Relaxed structures: P63mc CdSe(10-10) on P21/c ZnAs2(100)

4 cells of CdSe(10-10) on 2 of ZnAs2(100), with [1-21-3] along [001]; the film is strained by +4.6% and −4.3% in the plane and +0.0% along its normal. The learned potential PET-MAD placed the film on the substrate, for up to three pairs of terminations. DFT then relaxed up to 6 Å on each side of the interface, with the rest of the substrate held and the rest of the film rigid, and the same atoms of each slab alone.

The interface (96 As, 48 Cd, 48 Se and 48 Zn atoms), relaxed in r2SCAN+rVV10:
240
Lattice="0 7.9776 0 -15.3022 0 0 0 0 61.44" pbc="T T F"
As -11.08 0.972 6.823
As -3.429 0.972 6.823
As -8.048 4.96 6.825
As -0.397 4.96 6.825
Zn -8.725 0.993 7.37
Zn -1.074 0.993 7.37
Zn -10.404 4.982 7.373
Zn -2.753 4.982 7.373
As -11.451 2.945 8.248
As -3.8 2.945 8.248
As -7.682 6.935 8.248
As -0.031 6.935 8.248
As -7.717 3.022 8.303
As -0.066 3.022 8.303
As -11.411 7.013 8.306
As -3.76 7.013 8.306
Zn -13.383 2.98 9.713
Zn -5.732 2.98 9.713
Zn -13.399 6.97 9.711
Zn -5.748 6.97 9.711
As -9.613 3 9.864
As -1.962 3 9.864
As -9.515 6.988 9.868
As -1.864 6.988 9.868
As -13.429 0.986 11.048
As -5.778 0.986 11.048
As -13.35 4.976 11.048
As -5.699 4.976 11.048
Zn -9.549 1.008 11.215
Zn -1.898 1.008 11.215
Zn -9.578 4.994 11.216
Zn -1.927 4.994 11.216
As -15.245 0.979 12.648
As -11.562 1.01 12.607
As -7.593 0.979 12.648
As -3.911 1.01 12.607
As -15.217 4.999 12.607
As -11.534 4.968 12.648
As -7.566 4.999 12.607
As -3.883 4.968 12.648
As -14.728 2.997 13.938
As -7.077 2.997 13.938
As -12.051 6.986 13.938
As -4.4 6.986 13.938
Zn -12.248 2.981 13.969
Zn -4.597 2.981 13.969
Zn -14.531 6.97 13.969
Zn -6.88 6.97 13.969
As -10.902 2.976 16.004
Zn -8.423 2.992 15.973
As -3.251 2.976 16.004
Zn -0.772 2.992 15.973
Zn -10.705 6.981 15.973
As -8.225 6.965 16.004
Zn -3.054 6.981 15.973
As -0.574 6.965 16.004
As -11.392 0.975 17.334
As -7.709 1.005 17.293
As -3.74 0.975 17.334
As -0.058 1.005 17.293
As -11.419 4.994 17.293
As -7.736 4.963 17.334
As -3.768 4.994 17.293
As -0.085 4.963 17.334
Zn -13.394 0.994 18.756
Zn -5.743 0.994 18.756
Zn -13.385 4.983 18.756
Zn -5.734 4.983 18.756
As -9.528 0.993 18.884
As -1.877 0.993 18.884
As -9.6 4.982 18.884
As -1.949 4.982 18.884
As -13.426 2.989 20.101
As -5.774 2.989 20.101
As -13.353 6.978 20.101
As -5.702 6.978 20.101
Zn -9.559 2.989 20.229
Zn -1.908 2.989 20.229
Zn -9.568 6.977 20.229
Zn -1.917 6.977 20.229
As -15.245 2.977 21.692
As -11.562 3.008 21.651
As -7.593 2.977 21.692
As -3.911 3.008 21.651
As -15.217 6.996 21.651
As -11.534 6.966 21.692
As -7.566 6.996 21.651
As -3.883 6.966 21.692
Zn -14.531 0.99 23.012
As -12.051 1.006 22.982
Zn -6.88 0.99 23.012
As -4.4 1.006 22.982
As -14.728 4.995 22.982
Zn -12.248 4.979 23.012
As -7.077 4.995 22.982
Zn -4.597 4.979 23.012
Zn -10.705 1.001 25.016
As -8.225 0.985 25.047
Zn -3.054 1.001 25.016
As -0.574 0.985 25.047
As -10.902 4.974 25.047
Zn -8.423 4.99 25.016
As -3.251 4.974 25.047
Zn -0.772 4.99 25.016
As -7.709 3.003 26.337
As -0.058 3.003 26.337
As -11.419 6.992 26.337
As -3.768 6.992 26.337
As -11.392 2.972 26.378
As -3.74 2.972 26.378
As -7.736 6.961 26.378
As -0.085 6.961 26.378
Zn -13.404 2.897 27.799
Zn -5.729 3.04 27.828
Zn -13.396 6.901 27.809
Zn -5.731 7.051 27.809
As -9.533 3.005 27.887
As -9.593 6.985 27.884
As -1.887 2.978 27.959
As -1.94 6.987 27.957
Zn -9.564 1.005 29.148
As -13.451 4.885 29.144
As -13.412 0.908 29.171
As -5.615 1.056 29.207
Zn -9.535 5.001 29.169
As -5.799 5.069 29.158
Zn -1.911 4.982 29.328
Zn -1.936 0.993 29.383
As -11.464 0.948 30.622
As -7.631 1.081 30.577
As -11.482 4.864 30.57
As -7.685 5.163 30.696
As -15.201 0.969 30.842
As -15.216 4.819 30.828
As -3.954 5.124 30.758
As -3.896 0.973 30.952
Zn -6.815 3.117 31.634
Zn -12.291 6.873 31.635
As -11.678 2.914 31.992
Zn -14.12 2.884 32.096
As -4.423 3.124 32.082
As -14.692 6.857 32.069
As -7.449 7.173 32.057
Zn -5.014 6.976 32.161
Se -9.539 4.718 34.191
Se -2.052 0.861 34.279
Cd -0.537 6.722 34.489
Se -13.655 2.79 34.63
Cd -4.041 3.937 34.602
Se -5.356 6.256 34.582
Cd -12.075 0.786 34.977
Cd -8.243 2.679 34.985
Cd -7.884 6.301 35.471
Cd -11.747 4.455 35.614
Se -9.557 0.534 35.652
Se -1.77 4.682 35.678
Se -13.363 6.609 35.663
Cd -4.066 0.206 35.769
Se -5.786 2.328 35.794
Cd -0.606 2.299 35.882
Se -11.447 3.546 38.119
Se -7.638 5.584 38.087
Cd -9.945 1.33 38.188
Cd -6.146 3.386 38.208
Cd -2.298 5.315 38.183
Cd -13.76 7.27 38.184
Se -15.259 1.49 38.276
Se -3.774 7.5 38.275
Cd -2.299 1.329 39.428
Se -7.617 1.539 39.431
Cd -13.776 3.323 39.428
Se -3.791 3.534 39.431
Cd -9.95 5.317 39.428
Se -15.268 5.528 39.431
Cd -6.125 7.312 39.428
Se -11.442 7.523 39.431
Cd -11.865 0.33 41.923
Se -1.877 0.544 41.921
Cd -8.04 2.324 41.923
Se -13.354 2.538 41.921
Cd -4.214 4.319 41.923
Se -9.528 4.532 41.921
Cd -0.389 6.313 41.923
Se -5.702 6.527 41.921
Cd -4.212 0.331 43.178
Se -9.529 0.542 43.181
Cd -0.386 2.326 43.178
Se -5.704 2.537 43.181
Cd -11.863 4.32 43.178
Se -1.878 4.531 43.181
Cd -8.037 6.314 43.178
Se -13.355 6.525 43.181
Cd -9.953 1.327 45.673
Se -15.266 1.541 45.671
Cd -6.127 3.322 45.673
Se -11.441 3.535 45.671
Cd -2.301 5.316 45.673
Se -7.615 5.53 45.671
Cd -13.778 7.311 45.673
Se -3.79 7.524 45.671
Cd -2.299 1.329 46.928
Se -7.617 1.539 46.931
Cd -13.776 3.323 46.928
Se -3.791 3.534 46.931
Cd -9.95 5.317 46.928
Se -15.268 5.528 46.931
Cd -6.125 7.312 46.928
Se -11.442 7.523 46.931
Cd -11.865 0.33 49.423
Se -1.877 0.544 49.421
Cd -8.04 2.324 49.423
Se -13.354 2.538 49.421
Cd -4.214 4.319 49.423
Se -9.528 4.532 49.421
Cd -0.389 6.313 49.423
Se -5.702 6.527 49.421
Cd -4.23 0.372 50.616
Cd -0.404 2.367 50.616
Cd -11.881 4.361 50.616
Cd -8.055 6.355 50.616
Se -9.549 0.575 50.709
Se -5.724 2.57 50.709
Se -1.898 4.564 50.709
Se -13.375 6.559 50.709
Se -0.005 1.584 53.125
Se -11.482 3.578 53.125
Se -7.656 5.572 53.125
Se -3.831 7.567 53.125
Cd -9.89 1.35 53.258
Cd -6.064 3.344 53.258
Cd -2.239 5.339 53.258
Cd -13.715 7.333 53.258
Cd -2.542 1.768 53.759
Cd -14.018 3.762 53.759
Cd -10.193 5.757 53.759
Cd -6.367 7.751 53.759
Se -7.674 1.765 54.607
Se -3.849 3.759 54.607
Se -0.023 5.754 54.607
Se -11.5 7.748 54.607

The strained slab of P63mc CdSe(10-10) alone (48 Cd and 48 Se atoms), relaxed in r2SCAN+rVV10:
96
Lattice="0 7.9776 0 -15.3022 0 0 0 0 33.6" pbc="T T F"
Se -1.927 0.748 6.62
Se -13.403 2.742 6.621
Se -9.578 4.736 6.62
Se -5.752 6.731 6.619
Cd -12.104 0.75 7.47
Cd -8.278 2.744 7.47
Cd -4.452 4.739 7.47
Cd -0.627 6.733 7.471
Cd -4.143 0.339 7.965
Cd -0.318 2.334 7.964
Cd -11.794 4.329 7.965
Cd -7.968 6.322 7.965
Se -9.566 0.568 8.102
Se -5.74 2.561 8.101
Se -1.916 4.557 8.101
Se -13.392 6.552 8.102
Se -15.284 1.551 10.516
Se -11.459 3.546 10.516
Se -7.633 5.54 10.517
Se -3.807 7.534 10.517
Cd -9.969 1.346 10.612
Cd -6.143 3.34 10.612
Cd -2.318 5.334 10.612
Cd -13.794 7.329 10.612
Cd -2.296 1.302 11.802
Se -7.613 1.513 11.804
Cd -13.773 3.296 11.802
Se -3.788 3.507 11.804
Cd -9.947 5.291 11.802
Se -15.264 5.502 11.804
Cd -6.122 7.285 11.802
Se -11.439 7.496 11.804
Cd -11.862 0.304 14.297
Se -1.874 0.517 14.294
Cd -8.037 2.298 14.297
Se -13.35 2.512 14.294
Cd -4.211 4.292 14.297
Se -9.525 4.506 14.294
Cd -0.386 6.287 14.297
Se -5.699 6.5 14.294
Cd -4.209 0.305 15.552
Se -9.526 0.516 15.554
Cd -0.383 2.299 15.552
Se -5.701 2.51 15.554
Cd -11.86 4.294 15.552
Se -1.875 4.505 15.554
Cd -8.034 6.288 15.552
Se -13.352 6.499 15.554
Cd -9.949 1.301 18.047
Se -15.263 1.514 18.044
Cd -6.124 3.295 18.047
Se -11.438 3.509 18.044
Cd -2.298 5.29 18.047
Se -7.612 5.503 18.044
Cd -13.775 7.284 18.047
Se -3.787 7.498 18.044
Cd -2.296 1.302 19.302
Se -7.613 1.513 19.304
Cd -13.773 3.296 19.302
Se -3.788 3.507 19.304
Cd -9.947 5.291 19.302
Se -15.264 5.502 19.304
Cd -6.122 7.285 19.302
Se -11.439 7.496 19.304
Cd -11.862 0.304 21.797
Se -1.874 0.517 21.794
Cd -8.037 2.298 21.797
Se -13.35 2.512 21.794
Cd -4.211 4.292 21.797
Se -9.525 4.506 21.794
Cd -0.386 6.287 21.797
Se -5.699 6.5 21.794
Cd -4.226 0.346 22.989
Cd -0.401 2.34 22.989
Cd -11.878 4.335 22.989
Cd -8.052 6.329 22.989
Se -9.546 0.549 23.082
Se -5.721 2.543 23.082
Se -1.895 4.538 23.082
Se -13.372 6.532 23.082
Se -0.002 1.557 25.499
Se -11.479 3.552 25.499
Se -7.653 5.546 25.499
Se -3.828 7.54 25.499
Cd -9.887 1.324 25.631
Cd -6.061 3.318 25.631
Cd -2.236 5.312 25.631
Cd -13.712 7.307 25.631
Cd -2.538 1.741 26.133
Cd -14.015 3.736 26.133
Cd -10.189 5.73 26.133
Cd -6.364 7.725 26.133
Se -7.671 1.738 26.981
Se -3.845 3.733 26.981
Se -0.02 5.727 26.981
Se -11.497 7.721 26.981
